Relaxed surfaces of K3NaFe2O8 (C2/c)

Miller indices refer to the conventional cell with roughly a = 10.0 Å, b = 5.8 Å, c = 14.9 Å, beta = 90.3°. A slab's termination, or an adsorbate's site, needn't be the most stable one. Unless it was free, the lattice is the bulk crystal's, which may come from another functional.

A (001) slab (8 Fe, 12 K, 4 Na and 32 O atoms), relaxed in r2SCAN:
56
Lattice="5.7954 0 0 0 9.9752 0 0 0 30.5423" pbc="T T F"
O 5.427 3.365 7.971
O 2.645 7.756 8.025
K 3.306 5.131 8.076
Fe 0.087 3.376 9.521
Fe 3.029 8.179 9.535
O 1.546 4.123 9.726
O 4.415 9.034 9.65
K 3.006 1.538 10.111
O 0.157 1.883 10.188
K 0.202 6.715 10.294
O 1.823 9.004 10.293
O 4.741 4.23 10.354
O 3.232 6.767 10.381
Na 5.786 9.876 11.408
Na 2.897 4.873 11.606
O 3.981 0.687 12.678
O 1.098 5.683 12.805
O 5.557 7.966 12.828
K 2.742 8.121 12.839
O 2.67 2.979 12.855
K 5.638 3.146 12.87
O 1.368 0.677 13.232
O 4.288 5.666 13.373
Fe 2.781 1.47 13.495
Fe 5.683 6.501 13.57
O 3.176 1.542 15.063
O 0.294 6.695 15.123
K 5.442 9.787 15.21
K 2.543 4.912 15.334
O 3.192 8.004 15.421
O 0.279 3.174 15.483
Fe 5.68 3.253 17.05
Fe 2.786 8.198 16.974
O 1.391 9.033 17.172
O 4.267 4.047 17.308
K 2.74 1.578 17.675
O 5.568 1.747 17.697
K 5.641 6.578 17.705
O 2.661 6.732 17.717
O 3.997 9.016 17.74
O 1.084 4.039 17.864
Na 0 9.824 18.939
Na 2.889 4.823 19.134
O 1.845 0.489 20.191
O 4.723 5.693 20.249
O 0.337 7.93 20.164
O 3.058 2.837 20.348
K 3.102 7.982 20.251
K 0.111 3.184 20.433
O 4.444 0.598 20.825
O 1.518 5.662 20.895
Fe 2.985 1.347 21.023
Fe 0.133 6.517 21.009
O 5.542 6.941 22.519
K 0.412 9.565 22.468
O 2.525 1.367 22.57

A (001) slab with H added as an adsorbate (8 Fe, 1 H, 12 K, 4 Na and 32 O atoms, net moment 1 μB), relaxed in r2SCAN with the first 43 atoms held:
57
Lattice="5.7954 0 0 0 9.9752 0 0 0 30.5423" pbc="T T F"
O 5.427 3.365 6.721
K 3.306 5.131 6.826
O 2.645 7.756 6.775
Fe 0.087 3.376 8.271
Fe 3.029 8.179 8.285
O 4.415 9.034 8.4
O 1.546 4.123 8.476
K 3.006 1.538 8.861
O 0.157 1.883 8.938
K 0.202 6.715 9.044
O 1.823 9.004 9.043
O 4.741 4.23 9.104
O 3.232 6.767 9.131
Na 5.786 9.876 10.158
Na 2.897 4.873 10.356
O 3.981 0.687 11.428
O 2.67 2.979 11.605
K 5.638 3.146 11.62
O 1.098 5.683 11.555
O 5.557 7.966 11.578
K 2.742 8.121 11.589
O 1.368 0.677 11.982
O 4.288 5.666 12.123
Fe 2.781 1.47 12.245
Fe 5.683 6.501 12.32
O 3.176 1.542 13.813
O 0.294 6.695 13.873
K 5.442 9.787 13.96
K 2.543 4.912 14.084
O 0.279 3.174 14.233
O 3.192 8.004 14.171
Fe 2.786 8.198 15.724
Fe 5.68 3.253 15.8
O 1.391 9.033 15.922
O 4.267 4.047 16.058
K 2.74 1.578 16.425
O 5.568 1.747 16.447
K 5.641 6.578 16.455
O 2.661 6.732 16.467
O 3.997 9.016 16.49
O 1.084 4.039 16.614
Na 0 9.824 17.689
Na 2.889 4.823 17.884
O 1.784 0.602 18.95
O 0.319 7.948 18.936
O 4.744 5.602 19.039
K 3.06 8.046 18.97
K 0.047 3.124 19.1
O 2.986 2.938 19.28
O 4.399 0.674 19.516
O 1.682 5.746 19.684
Fe 2.943 1.391 19.821
Fe 0.02 6.553 19.838
H 1.952 5.295 20.492
K 0.341 9.585 21.194
O 2.539 1.276 21.381
O 5.52 6.974 21.368

A (001) slab with H added as an adsorbate (8 Fe, 1 H, 12 K, 4 Na and 32 O atoms, net moment 1 μB), relaxed in r2SCAN with the first 43 atoms held:
57
Lattice="5.7954 0 0 0 9.9752 0 0 0 30.5423" pbc="T T F"
O 5.427 3.365 6.721
K 3.306 5.131 6.826
O 2.645 7.756 6.775
Fe 0.087 3.376 8.271
Fe 3.029 8.179 8.285
O 4.415 9.034 8.4
O 1.546 4.123 8.476
K 3.006 1.538 8.861
O 0.157 1.883 8.938
K 0.202 6.715 9.044
O 1.823 9.004 9.043
O 4.741 4.23 9.104
O 3.232 6.767 9.131
Na 5.786 9.876 10.158
Na 2.897 4.873 10.356
O 3.981 0.687 11.428
O 2.67 2.979 11.605
K 5.638 3.146 11.62
O 1.098 5.683 11.555
O 5.557 7.966 11.578
K 2.742 8.121 11.589
O 1.368 0.677 11.982
O 4.288 5.666 12.123
Fe 2.781 1.47 12.245
Fe 5.683 6.501 12.32
O 3.176 1.542 13.813
O 0.294 6.695 13.873
K 5.442 9.787 13.96
K 2.543 4.912 14.084
O 0.279 3.174 14.233
O 3.192 8.004 14.171
Fe 2.786 8.198 15.724
Fe 5.68 3.253 15.8
O 1.391 9.033 15.922
O 4.267 4.047 16.058
K 2.74 1.578 16.425
O 5.568 1.747 16.447
K 5.641 6.578 16.455
O 2.661 6.732 16.467
O 3.997 9.016 16.49
O 1.084 4.039 16.614
Na 0 9.824 17.689
Na 2.889 4.823 17.884
O 1.823 0.527 18.949
O 0.383 7.968 18.948
O 4.726 5.668 18.958
K 3.146 7.999 18.995
K 0.089 3.176 19.144
O 3.035 2.864 19.198
O 4.43 0.611 19.543
Fe 0.174 6.508 19.693
Fe 2.972 1.347 19.802
O 1.532 5.623 19.791
K 0.354 9.557 21.21
O 5.167 6.998 21.26
O 2.545 1.287 21.363
H 4.475 6.353 21.453

A (001) slab (8 Fe, 12 K, 4 Na and 32 O atoms), relaxed in HSE06+D4 with the first 43 atoms held:
56
Lattice="5.7954 0 0 0 9.9752 0 0 0 30.5423" pbc="T T F"
O 5.427 3.365 6.721
K 3.306 5.131 6.826
O 2.645 7.756 6.775
Fe 0.087 3.376 8.271
Fe 3.029 8.179 8.285
O 4.415 9.034 8.4
O 1.546 4.123 8.476
K 3.006 1.538 8.861
O 0.157 1.883 8.938
K 0.202 6.715 9.044
O 1.823 9.004 9.043
O 4.741 4.23 9.104
O 3.232 6.767 9.131
Na 5.786 9.876 10.158
Na 2.897 4.873 10.356
O 3.981 0.687 11.428
O 2.67 2.979 11.605
K 5.638 3.146 11.62
O 1.098 5.683 11.555
O 5.557 7.966 11.578
K 2.742 8.121 11.589
O 1.368 0.677 11.982
O 4.288 5.666 12.123
Fe 2.781 1.47 12.245
Fe 5.683 6.501 12.32
O 3.176 1.542 13.813
O 0.294 6.695 13.873
K 5.442 9.787 13.96
K 2.543 4.912 14.084
O 0.279 3.174 14.233
O 3.192 8.004 14.171
Fe 2.786 8.198 15.724
Fe 5.68 3.253 15.8
O 1.391 9.033 15.922
O 4.267 4.047 16.058
K 2.74 1.578 16.425
O 5.568 1.747 16.447
K 5.641 6.578 16.455
O 2.661 6.732 16.467
O 3.997 9.016 16.49
O 1.084 4.039 16.614
Na 0 9.824 17.689
Na 2.889 4.823 17.884
O 0.337 7.92 18.922
O 1.861 0.496 18.953
O 4.73 5.706 19.009
K 3.096 7.98 19.011
O 3.057 2.827 19.121
K 0.103 3.199 19.215
O 4.433 0.609 19.593
O 1.502 5.673 19.661
Fe 2.984 1.349 19.784
Fe 0.129 6.523 19.765
K 0.394 9.575 21.239
O 2.524 1.363 21.318
O 5.536 6.946 21.26

A (001) slab with H added as an adsorbate (8 Fe, 1 H, 12 K, 4 Na and 32 O atoms, net moment 1 μB), relaxed in HSE06+D4 with the first 43 atoms held:
57
Lattice="5.7954 0 0 0 9.9752 0 0 0 30.5423" pbc="T T F"
O 5.427 3.365 6.721
K 3.306 5.131 6.826
O 2.645 7.756 6.775
Fe 0.087 3.376 8.271
Fe 3.029 8.179 8.285
O 4.415 9.034 8.4
O 1.546 4.123 8.476
K 3.006 1.538 8.861
O 0.157 1.883 8.938
K 0.202 6.715 9.044
O 1.823 9.004 9.043
O 4.741 4.23 9.104
O 3.232 6.767 9.131
Na 5.786 9.876 10.158
Na 2.897 4.873 10.356
O 3.981 0.687 11.428
O 2.67 2.979 11.605
K 5.638 3.146 11.62
O 1.098 5.683 11.555
O 5.557 7.966 11.578
K 2.742 8.121 11.589
O 1.368 0.677 11.982
O 4.288 5.666 12.123
Fe 2.781 1.47 12.245
Fe 5.683 6.501 12.32
O 3.176 1.542 13.813
O 0.294 6.695 13.873
K 5.442 9.787 13.96
K 2.543 4.912 14.084
O 0.279 3.174 14.233
O 3.192 8.004 14.171
Fe 2.786 8.198 15.724
Fe 5.68 3.253 15.8
O 1.391 9.033 15.922
O 4.267 4.047 16.058
K 2.74 1.578 16.425
O 5.568 1.747 16.447
K 5.641 6.578 16.455
O 2.661 6.732 16.467
O 3.997 9.016 16.49
O 1.084 4.039 16.614
Na 0 9.824 17.689
Na 2.889 4.823 17.884
O 0.31 7.941 18.94
O 1.804 0.608 18.953
O 4.759 5.61 19.043
K 3.05 8.043 18.979
K 0.043 3.137 19.125
O 2.984 2.926 19.294
O 4.392 0.69 19.535
O 1.67 5.748 19.692
Fe 2.942 1.393 19.827
Fe 0.026 6.556 19.834
H 1.946 5.324 20.507
K 0.325 9.582 21.208
O 2.532 1.277 21.371
O 5.532 6.972 21.353

A (001) slab with H added as an adsorbate (8 Fe, 1 H, 12 K, 4 Na and 32 O atoms, net moment 1 μB), relaxed in HSE06+D4 with the first 43 atoms held:
57
Lattice="5.7954 0 0 0 9.9752 0 0 0 30.5423" pbc="T T F"
O 5.427 3.365 6.721
K 3.306 5.131 6.826
O 2.645 7.756 6.775
Fe 0.087 3.376 8.271
Fe 3.029 8.179 8.285
O 4.415 9.034 8.4
O 1.546 4.123 8.476
K 3.006 1.538 8.861
O 0.157 1.883 8.938
K 0.202 6.715 9.044
O 1.823 9.004 9.043
O 4.741 4.23 9.104
O 3.232 6.767 9.131
Na 5.786 9.876 10.158
Na 2.897 4.873 10.356
O 3.981 0.687 11.428
O 2.67 2.979 11.605
K 5.638 3.146 11.62
O 1.098 5.683 11.555
O 5.557 7.966 11.578
K 2.742 8.121 11.589
O 1.368 0.677 11.982
O 4.288 5.666 12.123
Fe 2.781 1.47 12.245
Fe 5.683 6.501 12.32
O 3.176 1.542 13.813
O 0.294 6.695 13.873
K 5.442 9.787 13.96
K 2.543 4.912 14.084
O 0.279 3.174 14.233
O 3.192 8.004 14.171
Fe 2.786 8.198 15.724
Fe 5.68 3.253 15.8
O 1.391 9.033 15.922
O 4.267 4.047 16.058
K 2.74 1.578 16.425
O 5.568 1.747 16.447
K 5.641 6.578 16.455
O 2.661 6.732 16.467
O 3.997 9.016 16.49
O 1.084 4.039 16.614
Na 0 9.824 17.689
Na 2.889 4.823 17.884
O 1.844 0.528 18.953
O 4.731 5.674 18.966
O 0.364 7.955 18.96
K 3.134 7.995 19.001
O 3.037 2.85 19.2
K 0.086 3.19 19.166
O 4.423 0.622 19.561
Fe 0.162 6.507 19.7
Fe 2.974 1.348 19.803
O 1.509 5.63 19.787
K 0.344 9.575 21.217
O 2.541 1.294 21.347
O 5.205 7.012 21.276
H 4.534 6.362 21.501
